Relaxed structures from a DFT study of Mg in place of Zn at the 180° domain wall on (10-10) in wurtzite ZnO

They can include metastable forms and reference structures, such as a clean host or a free molecule. Learned potentials proposed many of the starting structures, and made any amorphous part.

The defect with the wall at one place (MgO108Zn107), relaxed in r2SCAN+rVV10:
216
Lattice="10.3901 0 0 0 9.6779 0 0.0026 1.6118 25.273" pbc="T T T"
O 2.947 2.33 0.979
Zn 4.973 2.33 0.996
O 8.142 2.33 0.979
Zn 10.168 2.33 0.996
O 2.947 5.556 0.98
Zn 4.973 5.556 0.996
O 8.141 5.556 0.98
Zn 10.168 5.556 0.996
O 2.947 8.782 0.98
Zn 4.973 8.782 0.996
O 8.142 8.782 0.98
Zn 10.168 8.782 0.996
O 0.372 0.717 1.908
Zn 2.347 0.717 1.889
O 5.567 0.717 1.908
Zn 7.542 0.717 1.89
O 0.371 3.943 1.908
Zn 2.347 3.943 1.889
O 5.567 3.943 1.908
Zn 7.542 3.943 1.89
O 0.371 7.169 1.908
Zn 2.347 7.169 1.889
O 5.567 7.169 1.908
Zn 7.542 7.169 1.89
O 2.962 0.717 3.763
Zn 4.931 0.717 3.772
O 8.157 0.717 3.763
Zn 10.126 0.718 3.772
O 2.962 3.943 3.762
Zn 4.931 3.943 3.772
O 8.157 3.943 3.763
Zn 10.126 3.943 3.772
O 2.962 7.169 3.762
Zn 4.931 7.169 3.773
O 8.157 7.169 3.763
Zn 10.126 7.169 3.772
O 0.365 2.33 4.697
Zn 2.338 2.33 4.691
O 5.56 2.33 4.697
Zn 7.533 2.33 4.692
O 0.365 5.556 4.697
Zn 2.338 5.556 4.69
O 5.56 5.556 4.697
Zn 7.533 5.556 4.691
O 0.365 8.782 4.695
Zn 2.338 8.782 4.69
O 5.56 8.782 4.697
Zn 7.533 8.782 4.691
O 2.963 2.331 6.555
Zn 4.935 2.33 6.56
O 8.157 2.329 6.556
Zn 10.129 2.331 6.56
O 2.963 5.555 6.554
Zn 4.935 5.556 6.56
O 8.157 5.556 6.556
Zn 10.129 5.554 6.56
O 2.962 8.782 6.555
Zn 4.935 8.782 6.56
O 8.157 8.782 6.556
Zn 10.129 8.781 6.558
O 0.365 0.717 7.488
Zn 2.337 0.718 7.483
O 5.56 0.717 7.49
Zn 7.532 0.716 7.487
O 0.365 3.942 7.492
Zn 2.337 3.943 7.486
O 5.56 3.943 7.49
Zn 7.532 3.943 7.486
O 0.365 7.168 7.487
Zn 2.338 7.168 7.483
O 5.56 7.169 7.49
Zn 7.532 7.169 7.486
O 2.962 0.718 9.347
O 2.963 3.943 9.349
O 8.158 3.942 9.349
O 2.962 7.168 9.347
O 8.158 7.17 9.35
Zn 4.935 0.717 9.355
O 8.158 0.715 9.35
Zn 10.134 0.712 9.351
Zn 4.936 3.943 9.355
Zn 10.131 3.942 9.358
Zn 4.935 7.168 9.354
Zn 10.133 7.172 9.35
O 0.362 2.327 10.285
Zn 2.332 2.33 10.273
O 5.561 2.33 10.283
Zn 7.531 2.329 10.274
O 0.362 5.557 10.285
Zn 2.332 5.556 10.273
O 5.561 5.556 10.283
Zn 7.531 5.556 10.273
O 0.359 8.781 10.291
Zn 2.328 8.782 10.263
O 5.556 8.782 10.285
Zn 7.524 8.781 10.279
O 2.971 2.331 12.136
O 8.164 2.327 12.139
O 2.97 5.554 12.136
O 8.164 5.558 12.139
O 2.955 8.782 12.136
O 8.181 8.781 12.138
Zn 4.946 2.331 12.155
Zn 10.143 2.328 12.164
Zn 4.946 5.555 12.155
Zn 10.143 5.557 12.164
Zn 4.931 8.782 12.155
Mg 10.142 8.781 12.156
Zn 7.573 3.942 13.049
Zn 7.562 7.174 13.046
Zn 7.562 10.389 13.045
O 0.351 3.942 13.069
Zn 2.377 3.943 13.052
O 5.545 3.943 13.067
O 0.348 7.175 13.066
Zn 2.373 7.162 13.053
O 5.538 7.171 13.066
O 0.348 10.387 13.065
Zn 2.374 10.401 13.053
O 5.539 10.392 13.066
Zn 0.393 3.942 15.032
O 2.419 3.942 15.014
Zn 5.588 3.943 15.029
O 7.614 3.942 15.012
Zn 0.394 7.164 15.026
O 2.422 7.168 15.015
Zn 5.585 7.169 15.03
O 7.611 7.17 15.01
Zn 0.393 10.399 15.026
O 2.421 10.396 15.015
Zn 5.585 10.395 15.03
O 7.612 10.393 15.01
Zn 3.02 2.33 15.925
O 4.995 2.33 15.942
Zn 8.213 2.328 15.921
O 10.189 2.329 15.944
Zn 3.019 5.555 15.925
O 4.995 5.555 15.943
Zn 8.213 5.557 15.921
O 10.189 5.555 15.944
Zn 3.018 8.782 15.924
O 4.994 8.782 15.943
Zn 8.214 8.781 15.922
O 10.19 8.781 15.938
Zn 0.435 2.329 17.808
O 2.404 2.33 17.798
Zn 5.63 2.329 17.807
O 7.599 2.329 17.795
Zn 0.434 5.556 17.808
O 2.404 5.555 17.798
Zn 5.63 5.556 17.808
O 7.599 5.556 17.796
Zn 0.434 8.781 17.803
O 2.404 8.782 17.797
Zn 5.63 8.781 17.807
O 7.6 8.781 17.796
Zn 3.029 3.942 18.725
O 5.001 3.942 18.731
Zn 8.224 3.942 18.723
O 10.196 3.942 18.732
Zn 3.028 7.169 18.724
O 5.001 7.169 18.731
Zn 8.224 7.168 18.724
O 10.196 7.169 18.731
Zn 3.029 10.394 18.725
O 5.001 10.394 18.731
Zn 8.224 10.394 18.724
O 10.196 10.394 18.731
Zn 0.431 3.942 20.597
O 2.404 3.942 20.59
Zn 5.627 3.942 20.596
O 7.599 3.942 20.589
Zn 0.431 7.169 20.596
O 2.404 7.169 20.59
Zn 5.626 7.169 20.596
O 7.599 7.169 20.589
Zn 0.432 10.394 20.596
O 2.404 10.394 20.59
Zn 5.627 10.395 20.596
O 7.599 10.394 20.589
Zn 3.033 2.329 21.513
O 5.002 2.329 21.524
Zn 8.228 2.329 21.513
O 10.197 2.329 21.524
Zn 3.033 5.556 21.513
O 5.002 5.556 21.524
Zn 8.228 5.555 21.513
O 10.197 5.556 21.524
Zn 3.033 8.781 21.514
O 5.002 8.782 21.524
Zn 8.228 8.781 21.513
O 10.197 8.782 21.524
Zn 0.422 2.329 23.397
O 2.397 2.329 23.378
Zn 5.617 2.329 23.397
O 7.593 2.329 23.378
Zn 0.422 5.555 23.396
O 2.397 5.556 23.378
Zn 5.617 5.555 23.397
O 7.593 5.555 23.378
Zn 0.422 8.781 23.397
O 2.398 8.781 23.378
Zn 5.618 8.781 23.397
O 7.593 8.781 23.378
Zn 2.991 3.942 24.29
O 5.018 3.942 24.306
Zn 8.186 3.942 24.29
O 10.213 3.942 24.306
Zn 2.991 7.168 24.29
O 5.018 7.168 24.307
Zn 8.186 7.168 24.29
O 10.212 7.168 24.307
Zn 2.991 10.394 24.29
O 5.018 10.394 24.307
Zn 8.186 10.394 24.29
O 10.213 10.394 24.307

The defect with the wall at one place (MgO108Zn107), relaxed in r2SCAN+rVV10:
216
Lattice="10.3901 0 0 0 9.6779 0 0.0026 1.6118 25.273" pbc="T T T"
O 2.946 2.33 0.979
Zn 4.973 2.33 0.996
O 8.141 2.33 0.979
Zn 10.167 2.33 0.996
O 2.946 5.556 0.979
Zn 4.973 5.556 0.996
O 8.141 5.556 0.979
Zn 10.167 5.556 0.996
O 2.946 8.782 0.979
Zn 4.972 8.782 0.996
O 8.141 8.782 0.979
Zn 10.167 8.782 0.997
O 0.371 0.717 1.908
Zn 2.347 0.717 1.889
O 5.567 0.717 1.908
Zn 7.542 0.717 1.89
O 0.371 3.943 1.908
Zn 2.347 3.943 1.889
O 5.566 3.943 1.908
Zn 7.542 3.943 1.89
O 0.371 7.169 1.908
Zn 2.347 7.169 1.889
O 5.566 7.169 1.908
Zn 7.542 7.169 1.89
O 2.962 0.717 3.762
Zn 4.931 0.717 3.772
O 8.156 0.717 3.763
Zn 10.125 0.717 3.772
O 2.962 3.943 3.762
Zn 4.931 3.943 3.772
O 8.156 3.943 3.763
Zn 10.125 3.943 3.772
O 2.962 7.169 3.762
Zn 4.931 7.169 3.772
O 8.156 7.169 3.763
Zn 10.125 7.169 3.772
O 0.365 2.33 4.696
Zn 2.337 2.33 4.691
O 5.56 2.33 4.696
Zn 7.533 2.33 4.692
O 0.365 5.556 4.696
Zn 2.337 5.556 4.691
O 5.56 5.556 4.696
Zn 7.532 5.556 4.692
O 0.365 8.782 4.695
Zn 2.338 8.782 4.69
O 5.56 8.782 4.696
Zn 7.532 8.782 4.691
O 2.962 2.331 6.555
Zn 4.934 2.33 6.559
O 8.157 2.329 6.556
Zn 10.128 2.331 6.559
O 2.962 5.555 6.555
Zn 4.934 5.556 6.559
O 8.156 5.556 6.556
Zn 10.128 5.554 6.559
O 2.962 8.782 6.555
Zn 4.934 8.782 6.559
O 8.157 8.782 6.556
Zn 10.129 8.782 6.557
O 0.365 0.717 7.486
Zn 2.337 0.718 7.484
O 5.56 0.717 7.489
Zn 7.532 0.716 7.488
O 0.365 3.943 7.49
Zn 2.337 3.943 7.487
O 5.559 3.943 7.489
Zn 7.532 3.943 7.487
O 0.365 7.168 7.486
Zn 2.338 7.168 7.484
O 5.56 7.169 7.489
Zn 7.532 7.169 7.488
O 2.962 0.718 9.348
Zn 10.132 0.712 9.348
O 2.962 3.943 9.35
O 8.157 3.942 9.349
O 2.962 7.168 9.348
Zn 10.132 7.173 9.348
Zn 4.934 0.717 9.352
O 8.157 0.715 9.351
Zn 4.935 3.943 9.353
Zn 10.13 3.942 9.354
Zn 4.935 7.168 9.352
O 8.157 7.171 9.35
O 0.362 2.328 10.284
Zn 2.335 2.33 10.28
O 5.561 2.33 10.283
Zn 7.534 2.329 10.28
O 0.362 5.557 10.284
Zn 2.335 5.556 10.279
O 5.56 5.556 10.283
Zn 7.534 5.556 10.28
O 0.36 8.781 10.289
Zn 2.332 8.782 10.27
O 5.555 8.782 10.286
Zn 7.527 8.781 10.287
O 2.963 2.331 12.142
Zn 4.937 2.33 12.147
O 8.157 2.328 12.144
O 2.963 5.555 12.142
Zn 4.936 5.556 12.147
O 8.157 5.557 12.144
O 2.946 8.782 12.143
Zn 4.92 8.782 12.148
O 8.175 8.781 12.142
Mg 10.139 8.781 12.147
Zn 10.132 2.33 12.154
Zn 10.132 5.554 12.153
O 0.366 3.942 13.08
Zn 2.336 3.943 13.069
O 5.56 3.943 13.077
Zn 7.53 3.943 13.067
O 0.359 7.174 13.074
Zn 2.328 7.161 13.072
O 5.555 7.171 13.075
Zn 7.524 7.175 13.063
O 0.36 10.389 13.074
Zn 2.329 10.403 13.072
O 5.555 10.392 13.075
Zn 7.524 10.387 13.063
O 2.971 3.943 14.933
O 8.165 3.942 14.932
O 2.97 7.168 14.934
O 8.164 7.169 14.929
Zn 10.143 7.163 14.95
O 2.97 10.395 14.934
O 8.164 10.394 14.929
Zn 10.143 10.4 14.948
Zn 4.947 3.943 14.95
Zn 10.14 3.943 14.953
Zn 4.945 7.169 14.951
Zn 4.945 10.394 14.95
Zn 2.378 2.331 15.847
Zn 7.571 2.328 15.843
Zn 2.378 5.555 15.847
Zn 7.571 5.557 15.842
Zn 2.374 8.782 15.844
Zn 7.574 8.781 15.844
O 0.351 2.331 15.864
O 5.545 2.329 15.861
O 0.351 5.554 15.864
O 5.544 5.556 15.861
O 0.348 8.782 15.86
O 5.546 8.782 15.861
Zn 0.393 2.33 17.827
O 2.42 2.33 17.809
Zn 5.588 2.329 17.824
O 7.614 2.329 17.806
Zn 0.393 5.555 17.827
O 2.42 5.556 17.809
Zn 5.588 5.556 17.824
O 7.614 5.556 17.805
Zn 0.391 8.781 17.823
O 2.418 8.782 17.806
Zn 5.589 8.781 17.823
O 7.615 8.781 17.806
Zn 3.021 3.943 18.718
O 4.996 3.943 18.736
Zn 8.214 3.942 18.715
O 10.19 3.942 18.738
Zn 3.02 7.17 18.716
O 4.995 7.169 18.736
Zn 8.215 7.168 18.716
O 10.19 7.169 18.737
Zn 3.02 10.394 18.716
O 4.995 10.394 18.736
Zn 8.215 10.395 18.716
O 10.19 10.394 18.737
Zn 0.435 3.942 20.604
O 2.404 3.942 20.591
Zn 5.63 3.942 20.603
O 7.599 3.942 20.589
Zn 0.435 7.169 20.603
O 2.404 7.169 20.59
Zn 5.63 7.168 20.602
O 7.599 7.168 20.589
Zn 0.435 10.394 20.603
O 2.405 10.394 20.59
Zn 5.63 10.394 20.602
O 7.599 10.394 20.589
Zn 3.033 2.329 21.512
O 5.002 2.329 21.524
Zn 8.227 2.329 21.511
O 10.197 2.329 21.525
Zn 3.033 5.556 21.511
O 5.002 5.556 21.524
Zn 8.227 5.555 21.511
O 10.197 5.556 21.525
Zn 3.033 8.781 21.512
O 5.002 8.782 21.524
Zn 8.227 8.781 21.511
O 10.197 8.782 21.525
Zn 0.423 2.329 23.398
O 2.398 2.329 23.378
Zn 5.618 2.329 23.398
O 7.593 2.329 23.377
Zn 0.423 5.555 23.398
O 2.398 5.555 23.378
Zn 5.618 5.555 23.398
O 7.593 5.555 23.377
Zn 0.423 8.781 23.398
O 2.398 8.781 23.378
Zn 5.618 8.781 23.398
O 7.593 8.781 23.377
Zn 2.991 3.942 24.289
O 5.017 3.942 24.306
Zn 8.186 3.942 24.29
O 10.212 3.942 24.307
Zn 2.991 7.168 24.289
O 5.018 7.168 24.307
Zn 8.186 7.168 24.289
O 10.212 7.168 24.307
Zn 2.991 10.394 24.29
O 5.018 10.394 24.307
Zn 8.186 10.394 24.29
O 10.212 10.394 24.307
